Relaxed structures from a DFT study of Ga on Ge's site at the perfect screw dislocation in Ge (Fd-3m)

They can include metastable forms and reference structures, such as a clean host or a free molecule. Learned potentials proposed many of the starting structures, and made any amorphous part.

The defect in the dipole's cell (GaGe575, charge +1), relaxed in r2SCAN:
576
Lattice="21.2816 -19.7002 2.0054 20.7081 19.7002 -2.014 0 0 16.0607" pbc="T T T"
Ge 30.171 10.248 -1.01
Ge 27.834 9.479 -0.775
Ge 13.865 6.902 -0.662
Ge 13.871 9.361 -0.728
Ge 25.534 6.189 -0.57
Ge 16.188 10.204 -0.589
Ge 23.177 10.282 -0.577
Ge 16.187 12.666 -0.553
Ge 25.487 13.59 -0.616
Ge 18.553 6.139 -0.494
Ge 20.869 6.979 -0.485
Ge 20.858 9.442 -0.531
Ge 23.167 12.747 -0.523
Ge 18.501 13.506 -0.48
Ge 18.585 3.678 -0.344
Ge 18.478 15.967 -0.338
Ge 20.782 16.822 -0.32
Ge 20.719 19.279 -0.057
Ge 14.187 -0.472 0.048
Ge 16.445 0.379 -0.033
Ge 40.811 0.404 -0.002
Ge 5.836 0.473 0.08
Ge 30.083 0.55 0.306
Ge 25.757 -3.659 0.413
Ge 14.113 -2.937 0.375
Ge 5.713 2.923 0.372
Ge 36.074 3.619 0.399
Ge 33.759 2.762 0.516
Ge 28.074 -2.811 0.56
Ge 8.045 3.675 0.627
Ge 11.825 -6.295 0.746
Ge 11.833 -3.875 0.667
Ge 8.044 6.154 0.732
Ge 30.463 -6.968 0.871
Ge 31.347 6.961 0.868
Ge 31.355 9.424 0.946
Ge 10.359 9.421 1.009
Ge 9.47 -6.99 1.08
Ge 10.359 6.954 1.089
Ge 32.779 -6.168 1.228
Ge 28.992 6.263 1.195
Ge 12.696 10.192 1.234
Ge 32.777 -3.69 1.331
Ge 29.006 3.839 1.278
Ge 26.676 10.293 1.279
Ge 26.672 12.762 1.342
Ge 7.064 -2.774 1.433
Ge 12.749 2.8 1.403
Ge 15.049 6.107 1.394
Ge 24.362 7.006 1.445
Ge 17.361 9.401 1.436
Ge 24.351 9.47 1.414
Ge 15.013 13.482 1.442
Ge 15.068 3.643 1.549
Ge 22.044 6.169 1.531
Ge 17.369 6.94 1.487
Ge 19.678 10.241 1.476
Ge 19.668 12.702 1.523
Ge 21.982 13.545 1.508
Ge 4.749 -3.639 1.556
Ge 35.109 -2.937 1.585
Ge 26.715 2.925 1.581
Ge 10.753 -0.566 1.675
Ge 19.755 2.859 1.702
Ge 22.06 3.705 1.679
Ge 21.951 16.005 1.658
Ge 34.985 -0.487 1.875
Ge 26.644 0.459 1.917
Ge 17.539 -0.452 2.036
Ge 24.385 -0.394 1.996
Ge 2.291 0.441 1.982
Ge 12.969 0.372 1.963
Ge 19.841 0.402 1.984
Ge 37.303 0.374 1.983
Ge 6.973 -0.339 2.111
Ge 20.04 -16.839 2.275
Ge 22.344 -15.983 2.295
Ge 22.241 -3.694 2.306
Ge 17.594 -2.911 2.282
Ge 22.322 -13.523 2.437
Ge 19.957 -6.998 2.444
Ge 15.285 -3.754 2.385
Ge 24.547 -2.841 2.352
Ge 37.259 2.823 2.357
Ge 4.543 3.743 2.384
Ge 17.653 -12.767 2.478
Ge 24.636 -12.682 2.512
Ge 17.648 -10.303 2.533
Ge 24.636 -10.22 2.548
Ge 19.966 -9.461 2.489
Ge 15.299 -6.214 2.527
Ge 22.272 -6.155 2.455
Ge 15.333 -13.61 2.568
Ge 26.959 -6.918 2.623
Ge 10.623 -2.892 2.613
Ge 12.982 -9.502 2.734
Ge 26.952 -9.376 2.688
Ge 12.986 -7.05 2.741
Ge 29.313 -3.649 2.694
Ge 32.546 3.633 2.654
Ge 29.297 -6.122 2.817
Ge 9.198 3.011 2.761
Ge 32.541 6.103 2.798
Ge 30.104 0.587 2.941
Ge 9.101 0.601 3.045
Ge 30.175 10.26 3.012
Ge 33.982 -7.054 3.233
Ge 8.298 -6.131 3.158
Ge 30.193 3 3.215
Ge 11.546 6.116 3.168
Ge 8.313 -3.655 3.28
Ge 11.549 3.645 3.313
Ge 27.851 7.009 3.272
Ge 13.863 9.398 3.295
Ge 27.843 9.473 3.263
Ge 31.626 -2.891 3.36
Ge 13.87 6.932 3.36
Ge 16.188 10.213 3.427
Ge 23.172 10.275 3.436
Ge 25.482 13.58 3.388
Ge 18.545 6.131 3.519
Ge 25.526 6.199 3.454
Ge 20.863 6.973 3.527
Ge 20.853 9.436 3.482
Ge 16.18 12.673 3.462
Ge 23.164 12.738 3.489
Ge 18.495 13.515 3.537
Ge 36.282 -3.759 3.589
Ge 3.544 -2.835 3.623
Ge 16.259 2.818 3.617
Ge 25.547 3.738 3.587
Ge 38.589 -2.913 3.69
Ge 23.239 2.896 3.706
Ge 18.571 3.668 3.67
Ge 18.471 15.976 3.681
Ge 20.775 16.827 3.7
Ge 38.537 -0.454 3.935
Ge 27.974 -0.339 3.873
Ge 3.379 -0.39 3.982
Ge 21.007 -0.418 4.022
Ge 16.307 0.37 3.99
Ge 23.29 0.439 3.991
Ge 33.97 0.371 4.011
Ge 40.836 0.402 3.986
Ge 20.695 19.282 3.986
Ge 13.986 -0.489 4.098
Ge 5.636 0.461 4.061
Ge 23.522 -16.805 4.276
Ge 18.862 -16.029 4.318
Ge 18.766 -3.729 4.306
Ge 21.072 -2.876 4.283
Ge 31.757 -0.57 4.309
Ge 18.79 -6.19 4.445
Ge 25.749 -3.637 4.425
Ge 14.109 -2.939 4.389
Ge 5.711 2.925 4.389
Ge 36.067 3.642 4.426
Ge 18.833 -13.566 4.465
Ge 25.808 -13.499 4.522
Ge 21.149 -12.72 4.453
Ge 21.143 -10.257 4.499
Ge 23.462 -9.414 4.54
Ge 16.475 -7.029 4.521
Ge 23.457 -6.95 4.488
Ge 28.065 -2.775 4.545
Ge 14.163 -12.793 4.624
Ge 16.478 -9.491 4.556
Ge 25.776 -6.106 4.585
Ge 11.776 -3.69 4.643
Ge 33.748 2.799 4.57
Ge 28.128 -12.683 4.695
Ge 14.162 -10.335 4.693
Ge 28.13 -10.225 4.711
Ge 11.78 -6.17 4.747
Ge 7.989 3.863 4.683
Ge 8 6.283 4.763
Ge 30.468 -6.984 4.892
Ge 31.358 6.943 4.878
Ge 30.459 -9.445 4.965
Ge 10.364 9.431 5.026
Ge 31.354 9.412 4.957
Ge 9.464 -6.972 5.106
Ge 10.354 6.97 5.099
Ge 32.823 -6.299 5.227
Ge 29.04 6.144 5.236
Ge 32.833 -3.88 5.306
Ge 29.049 3.662 5.345
Ge 12.693 10.21 5.28
Ge 26.661 10.31 5.29
Ge 7.073 -2.815 5.414
Ge 12.758 2.761 5.449
Ge 15.047 6.091 5.406
Ge 17.361 9.399 5.449
Ge 24.345 9.47 5.43
Ge 26.656 12.769 5.358
Ge 22.035 6.172 5.545
Ge 17.367 6.935 5.503
Ge 24.352 7.007 5.467
Ge 19.68 10.24 5.489
Ge 19.673 12.704 5.533
Ge 15.014 13.484 5.467
Ge 21.989 13.549 5.521
Ge 4.754 -3.659 5.559
Ge 35.112 -2.941 5.599
Ge 26.713 2.921 5.605
Ge 15.073 3.622 5.568
Ge 9.068 0.553 5.688
Ge 19.754 2.861 5.711
Ge 22.062 3.711 5.689
Ge 21.961 16.012 5.669
Ge 35.187 -0.477 5.926
Ge 26.836 0.471 5.9
Ge 17.536 -0.455 6.002
Ge 6.853 -0.387 5.975
Ge 24.516 -0.384 6.005
Ge 19.82 0.403 5.972
Ge 37.444 0.374 6.004
Ge 12.849 0.325 6.127
Ge 2.286 0.439 6.05
Ge 20.05 -16.843 6.286
Ge 22.353 -15.992 6.306
Ge 22.252 -3.684 6.326
Ge 17.587 -2.912 6.287
Ge 22.328 -13.531 6.45
Ge 15.281 -3.759 6.403
Ge 24.564 -2.833 6.379
Ge 37.281 2.819 6.361
Ge 4.54 3.744 6.398
Ge 17.657 -12.757 6.497
Ge 24.642 -12.688 6.526
Ge 17.652 -10.294 6.55
Ge 19.969 -9.453 6.507
Ge 19.963 -6.991 6.463
Ge 15.299 -6.22 6.533
Ge 22.279 -6.146 6.472
Ge 15.339 -13.597 6.598
Ge 24.635 -10.228 6.562
Ge 26.954 -6.947 6.631
Ge 9.197 2.878 6.629
Ge 12.977 -9.501 6.72
Ge 26.96 -9.413 6.696
Ge 12.976 -7.039 6.705
Ge 29.273 -3.66 6.679
Ge 32.511 3.631 6.705
Ge 29.277 -6.13 6.824
Ge 10.624 -3.021 6.775
Ge 32.522 6.108 6.829
Ge 31.726 -0.619 6.941
Ge 30.173 10.248 7.024
Ge 10.72 -0.611 7.061
Ge 8.277 -6.128 7.183
Ge 31.627 -3.028 7.229
Ge 11.527 6.11 7.175
Ge 27.842 7.024 7.248
Ge 27.837 9.477 7.25
Ge 33.976 -7.033 7.3
Ge 8.273 -3.658 7.327
Ge 11.508 3.636 7.297
Ge 13.871 9.361 7.303
Ge 30.199 2.867 7.37
Ge 13.865 6.902 7.368
Ge 16.187 10.204 7.442
Ge 25.487 13.593 7.413
Ge 18.553 6.139 7.536
Ge 25.526 6.194 7.464
Ge 20.868 6.981 7.546
Ge 20.857 9.444 7.499
Ge 23.176 10.283 7.454
Ge 16.186 12.666 7.477
Ge 23.167 12.748 7.507
Ge 36.279 -3.758 7.604
Ge 3.565 -2.837 7.629
Ge 16.277 2.827 7.64
Ge 25.548 3.734 7.618
Ge 18.501 13.507 7.551
Ge 38.582 -2.911 7.716
Ge 23.235 2.897 7.715
Ge 18.582 3.679 7.685
Ge 18.478 15.967 7.692
Ge 20.782 16.823 7.71
Ge 33.853 0.322 7.877
Ge 38.531 -0.456 8.005
Ge 3.519 -0.388 8.003
Ge 20.985 -0.417 8.012
Ge 27.856 -0.384 8.032
Ge 16.445 0.379 7.997
Ge 23.288 0.437 7.962
Ge 40.811 0.404 8.029
Ge 20.719 19.28 7.974
Ge 14.187 -0.473 8.078
Ge 5.836 0.474 8.11
Ge 23.516 -16.803 8.303
Ge 18.873 -16.022 8.326
Ge 18.759 -3.723 8.317
Ge 21.066 -2.874 8.295
Ge 30.077 0.541 8.311
Ge 25.757 -3.658 8.445
Ge 14.112 -2.938 8.405
Ge 5.713 2.923 8.403
Ge 36.076 3.621 8.424
Ge 18.842 -13.562 8.477
Ge 25.81 -13.497 8.546
Ge 21.154 -12.719 8.464
Ge 21.146 -10.258 8.512
Ge 16.466 -7.028 8.538
Ge 23.456 -6.956 8.504
Ge 18.782 -6.186 8.459
Ge 14.147 -12.78 8.645
Ge 16.472 -9.491 8.573
Ge 23.462 -9.417 8.554
Ge 25.776 -6.121 8.598
Ge 28.075 -2.813 8.591
Ge 33.765 2.757 8.552
Ge 14.145 -10.309 8.708
Ge 11.832 -3.875 8.697
Ge 8.045 3.675 8.658
Ge 28.122 -12.661 8.762
Ge 28.127 -10.207 8.756
Ge 11.825 -6.296 8.777
Ge 8.044 6.154 8.762
Ge 30.463 -6.968 8.903
Ge 31.352 6.964 8.909
Ge 30.463 -9.435 8.982
Ge 10.359 9.421 9.039
Ge 31.358 9.427 8.98
Ge 9.47 -6.99 9.11
Ge 10.359 6.954 9.12
Ge 28.997 6.269 9.245
Ge 32.779 -6.169 9.259
Ge 29.021 3.846 9.329
Ge 12.696 10.192 9.265
Ge 26.677 10.293 9.307
Ge 32.777 -3.691 9.363
Ge 12.749 2.8 9.432
Ge 15.049 6.107 9.424
Ge 24.351 9.47 9.444
Ge 26.672 12.762 9.368
Ge 7.064 -2.773 9.463
Ge 17.369 6.94 9.518
Ge 24.363 7.007 9.486
Ge 17.361 9.402 9.466
Ge 19.678 10.241 9.506
Ge 15.013 13.482 9.473
Ge 21.982 13.545 9.539
Ge 4.749 -3.638 9.586
Ge 35.109 -2.938 9.616
Ge 26.726 2.93 9.63
Ge 15.068 3.643 9.579
Ge 22.044 6.17 9.56
Ge 19.669 12.702 9.553
Ge 10.752 -0.566 9.705
Ge 19.757 2.86 9.727
Ge 22.062 3.706 9.705
Ge 21.951 16.005 9.689
Ge 34.984 -0.488 9.911
Ge 24.388 -0.39 10.029
Ge 2.29 0.441 10.013
Ge 12.969 0.372 9.993
Ge 19.842 0.403 10.015
Ge 37.302 0.374 10.014
Ge 26.648 0.463 9.953
Ge 17.54 -0.45 10.066
Ge 6.973 -0.338 10.141
Ge 20.04 -16.839 10.306
Ge 22.344 -15.983 10.325
Ge 22.243 -3.692 10.337
Ge 17.595 -2.91 10.312
Ge 15.286 -3.753 10.415
Ge 24.549 -2.839 10.384
Ge 37.255 2.824 10.387
Ge 4.542 3.743 10.415
Ge 22.322 -13.523 10.467
Ge 17.655 -12.766 10.508
Ge 24.635 -12.682 10.542
Ge 19.967 -9.46 10.519
Ge 19.958 -6.997 10.474
Ge 22.273 -6.153 10.485
Ge 15.336 -13.608 10.602
Ge 17.649 -10.302 10.563
Ge 24.636 -10.219 10.578
Ge 15.3 -6.213 10.557
Ge 10.623 -2.892 10.643
Ge 26.952 -9.376 10.718
Ge 26.959 -6.917 10.654
Ge 29.312 -3.647 10.728
Ge 32.548 3.628 10.674
Ge 12.984 -9.5 10.767
Ge 12.987 -7.047 10.771
Ge 29.296 -6.121 10.848
Ge 9.198 3.011 10.792
Ge 32.544 6.103 10.838
Ge 30.115 0.619 10.947
Ge 30.176 10.264 11.045
Ge 9.101 0.601 11.075
Ge 8.298 -6.13 11.188
Ge 11.547 6.116 11.198
Ge 33.982 -7.055 11.264
Ge 8.313 -3.655 11.309
Ge 30.219 3.023 11.266
Ge 11.55 3.645 11.344
Ge 27.86 7.023 11.324
Ge 13.863 9.397 11.325
Ge 27.841 9.48 11.289
Ge 31.625 -2.889 11.391
Ge 13.871 6.931 11.391
Ge 25.483 13.578 11.417
Ge 18.546 6.131 11.549
Ge 25.535 6.195 11.487
Ge 20.855 9.435 11.512
Ge 16.189 10.212 11.458
Ge 23.173 10.274 11.468
Ge 16.181 12.673 11.493
Ge 23.165 12.738 11.519
Ge 36.282 -3.759 11.62
Ge 16.26 2.819 11.645
Ge 25.546 3.732 11.64
Ge 20.863 6.972 11.557
Ge 18.495 13.514 11.568
Ge 38.588 -2.913 11.72
Ge 3.544 -2.835 11.653
Ge 23.238 2.898 11.73
Ge 18.573 3.668 11.697
Ge 18.471 15.976 11.711
Ge 20.775 16.826 11.73
Ge 27.989 -0.322 11.906
Ge 38.536 -0.453 11.966
Ge 3.379 -0.39 12.012
Ge 16.307 0.371 12.02
Ge 23.294 0.441 12.025
Ge 33.967 0.375 12.045
Ge 40.835 0.402 12.016
Ge 20.695 19.282 12.017
Ge 13.987 -0.487 12.128
Ge 21.011 -0.417 12.052
Ge 5.636 0.461 12.091
Ge 23.521 -16.805 12.307
Ge 18.859 -16.029 12.347
Ge 18.767 -3.727 12.336
Ge 21.073 -2.875 12.314
Ge 31.751 -0.563 12.328
Ge 14.111 -2.937 12.42
Ge 5.711 2.925 12.419
Ge 18.833 -13.566 12.496
Ge 21.149 -12.72 12.484
Ge 21.143 -10.256 12.529
Ge 23.458 -6.949 12.518
Ge 18.791 -6.189 12.475
Ge 25.752 -3.633 12.457
Ge 36.06 3.64 12.458
Ge 25.808 -13.499 12.553
Ge 16.479 -9.49 12.586
Ge 23.462 -9.414 12.571
Ge 16.477 -7.027 12.552
Ge 25.777 -6.103 12.616
Ge 28.066 -2.763 12.576
Ge 33.739 2.804 12.606
Ge 14.162 -12.79 12.656
Ge 28.128 -12.682 12.726
Ge 14.165 -10.332 12.725
Ge 28.13 -10.225 12.741
Ge 11.777 -3.687 12.673
Ge 7.989 3.863 12.713
Ge 11.781 -6.167 12.779
Ge 8 6.283 12.793
Ge 30.468 -6.983 12.922
Ge 31.343 6.958 12.906
Ge 30.459 -9.444 12.996
Ge 31.362 9.419 12.987
Ge 9.465 -6.969 13.136
Ge 10.354 6.97 13.129
Ge 10.364 9.431 13.056
Ge 32.823 -6.298 13.257
Ge 32.833 -3.878 13.335
Ge 29.044 6.119 13.262
Ge 12.693 10.21 13.31
Ge 26.662 10.312 13.322
Ge 7.073 -2.815 13.445
Ga 29.055 3.66 13.366
Ge 15.048 6.091 13.437
Ge 26.656 12.769 13.389
Ge 12.76 2.761 13.48
Ge 17.368 6.933 13.534
Ge 24.355 7.005 13.497
Ge 17.362 9.398 13.48
Ge 24.346 9.468 13.461
Ge 19.681 10.239 13.52
Ge 15.014 13.483 13.497
Ge 4.755 -3.66 13.588
Ge 35.111 -2.94 13.629
Ge 26.739 2.934 13.647
Ge 15.076 3.622 13.598
Ge 22.037 6.171 13.575
Ge 19.673 12.703 13.564
Ge 21.989 13.548 13.551
Ge 9.068 0.553 13.718
Ge 19.754 2.861 13.74
Ge 22.062 3.709 13.717
Ge 21.962 16.011 13.699
Ge 26.832 0.487 13.934
Ge 17.537 -0.453 14.031
Ge 35.185 -0.476 13.957
Ge 6.853 -0.387 14.005
Ge 24.522 -0.391 14.036
Ge 19.821 0.403 14.002
Ge 37.442 0.375 14.035
Ge 2.286 0.438 14.081
Ge 12.849 0.325 14.158
Ge 20.047 -16.843 14.316
Ge 22.351 -15.992 14.336
Ge 17.588 -2.91 14.318
Ge 15.283 -3.756 14.433
Ge 22.25 -3.688 14.356
Ge 24.56 -2.838 14.41
Ge 37.277 2.82 14.392
Ge 4.54 3.743 14.428
Ge 22.328 -13.531 14.48
Ge 17.655 -12.758 14.528
Ge 19.968 -9.455 14.537
Ge 19.962 -6.992 14.494
Ge 22.277 -6.15 14.503
Ge 15.337 -13.598 14.629
Ge 24.641 -12.688 14.557
Ge 17.651 -10.295 14.581
Ge 24.635 -10.228 14.593
Ge 15.302 -6.215 14.563
Ge 26.96 -9.412 14.726
Ge 12.981 -7.032 14.736
Ge 26.954 -6.946 14.661
Ge 29.273 -3.657 14.708
Ge 9.198 2.878 14.659
Ge 32.48 3.623 14.744
Ge 12.981 -9.492 14.75
Ge 10.625 -3.02 14.806
Ge 32.513 6.102 14.847
Ge 29.276 -6.128 14.854
Ge 31.718 -0.617 14.975
Ge 10.72 -0.61 15.091
Ge 8.277 -6.127 15.214
Ge 11.527 6.11 15.205
Ge 33.976 -7.032 15.33
Ge 31.627 -3.026 15.257
Ge 11.509 3.636 15.327
Ge 27.846 7.031 15.255
Ge 8.273 -3.657 15.358
Ge 30.163 2.829 15.384
Ge 36.279 -3.758 15.633
Ge 25.531 3.723 15.628
Ge 38.582 -2.911 15.746
Ge 3.566 -2.839 15.659
Ge 16.279 2.827 15.671
Ge 23.225 2.896 15.749
Ge 33.849 0.325 15.905
Ge 38.531 -0.456 16.034
Ge 3.519 -0.39 16.033
Ge 20.985 -0.418 16.041
Ge 23.287 0.435 15.988
Ge 27.864 -0.382 16.06
Ge 23.515 -16.803 16.333
Ge 18.758 -3.724 16.348
Ge 21.064 -2.875 16.324
Ge 18.871 -16.022 16.357
Ge 18.84 -13.563 16.508
Ge 21.153 -12.719 16.495
Ge 21.145 -10.259 16.543
Ge 23.456 -6.957 16.534
Ge 18.782 -6.187 16.49
Ge 25.81 -13.497 16.577
Ge 16.471 -9.492 16.603
Ge 23.462 -9.418 16.584
Ge 16.466 -7.029 16.569
Ge 25.775 -6.122 16.628
Ge 14.139 -12.783 16.674
Ge 14.144 -10.312 16.737
Ge 28.122 -12.661 16.792
Ge 28.127 -10.207 16.786
Ge 30.463 -9.435 17.012
